Relaxed point defects in ScGe2 (Cmcm)

Each is one defect in a periodic cell, named by the atoms that it adds and removes. Nearby atoms may have rearranged, and its site needn't be the most stable one. Unless it was free, the lattice is the bulk crystal's, which may come from another functional.

Ta in place of one Sc atom (Ge36Sc17Ta), relaxed in r2SCAN:
54
Lattice="-5.7929 -7.5494 0 0 -15.0988 0 0 0 11.359" pbc="T T T"
Ta -5.788 -21.016 0.948
Ge -3.879 -18.895 0.948
Ge -5.788 -15.942 0.948
Ge -1.902 -15.937 0.948
Sc -3.847 -13.551 0.948
Ge -5.788 -11.374 0.948
Ge -1.905 -11.345 0.948
Ge -3.881 -8.387 0.948
Sc -1.936 -6.001 0.948
Ge -5.789 -18.884 2.804
Sc -3.839 -16.654 2.844
Ge -5.788 -14.263 2.841
Ge -1.881 -14.211 2.806
Ge -3.862 -11.314 2.845
Sc -5.788 -9.121 2.819
Sc -1.945 -9.104 2.844
Ge -3.903 -6.66 2.806
Ge -1.922 -3.765 2.845
Ge -3.858 -18.885 4.737
Ge -5.788 -15.944 4.733
Ge -1.904 -15.924 4.721
Sc -3.841 -13.55 4.715
Ge -5.788 -11.361 4.742
Ge -1.926 -11.335 4.737
Ge -3.88 -8.373 4.721
Sc -1.942 -6 4.715
Sc -5.788 -21.077 4.754
Ge -5.789 -18.856 6.628
Sc -3.85 -16.647 6.628
Ge -5.788 -14.252 6.628
Ge -1.916 -14.258 6.628
Ge -3.853 -11.313 6.628
Sc -5.788 -9.113 6.628
Sc -1.934 -9.097 6.628
Ge -3.868 -6.708 6.628
Ge -1.93 -3.763 6.628
Sc -5.788 -21.077 8.502
Ge -3.858 -18.885 8.518
Ge -5.788 -15.944 8.522
Ge -1.904 -15.924 8.535
Sc -3.842 -13.55 8.541
Ge -5.788 -11.361 8.513
Ge -1.926 -11.335 8.518
Ge -3.88 -8.374 8.535
Sc -1.942 -6 8.541
Sc -3.839 -16.654 10.412
Ge -5.788 -14.263 10.414
Ge -1.881 -14.21 10.45
Ge -3.863 -11.314 10.41
Sc -5.788 -9.121 10.437
Sc -1.945 -9.104 10.411
Ge -3.903 -6.661 10.45
Ge -1.921 -3.765 10.41
Ge -5.789 -18.884 10.452

Ta in place of one Ge atom (Ge35Sc18Ta), relaxed in r2SCAN:
54
Lattice="-5.7929 -7.5494 0 0 -15.0988 0 0 0 11.359" pbc="T T T"
Sc -5.788 -20.908 0.948
Ge -3.717 -18.815 0.948
Ta -5.788 -17.114 0.949
Ge -1.89 -15.837 0.948
Sc -3.877 -13.556 0.948
Ge -5.788 -11.354 0.948
Ge -2.067 -11.266 0.948
Ge -3.893 -8.287 0.948
Sc -1.906 -6.006 0.948
Ge -5.789 -14.811 2.553
Ge -1.903 -14.171 2.834
Ge -3.905 -11.31 2.839
Sc -5.788 -9.06 2.837
Ge -3.88 -6.622 2.834
Ge -1.879 -3.76 2.839
Ge -5.788 -18.8 3.006
Sc -3.696 -16.642 2.978
Sc -2.088 -9.093 2.978
Sc -5.788 -21.012 4.736
Sc -3.91 -13.544 4.665
Ge -5.788 -11.331 4.729
Sc -1.873 -5.995 4.666
Ge -3.811 -18.879 4.775
Ge -5.788 -15.872 4.803
Ge -1.865 -15.829 4.777
Ge -1.973 -11.33 4.775
Ge -3.919 -8.28 4.777
Ge -5.788 -18.807 6.628
Sc -3.831 -16.626 6.628
Ge -5.788 -14.124 6.628
Ge -1.947 -14.136 6.628
Ge -3.901 -11.292 6.628
Sc -5.789 -9.084 6.628
Sc -1.952 -9.077 6.628
Ge -3.837 -6.588 6.628
Ge -1.883 -3.743 6.628
Sc -5.788 -21.012 8.52
Ge -3.811 -18.879 8.481
Ge -5.788 -15.872 8.452
Ge -1.865 -15.829 8.479
Ge -5.788 -11.331 8.526
Ge -1.974 -11.33 8.48
Ge -3.919 -8.281 8.478
Sc -3.911 -13.544 8.59
Sc -1.873 -5.995 8.59
Ge -5.788 -18.8 10.25
Sc -3.696 -16.643 10.278
Sc -2.088 -9.094 10.278
Ge -1.903 -14.171 10.421
Ge -3.905 -11.31 10.416
Sc -5.788 -9.06 10.418
Ge -3.88 -6.622 10.421
Ge -1.879 -3.76 10.416
Ge -5.789 -14.812 10.702
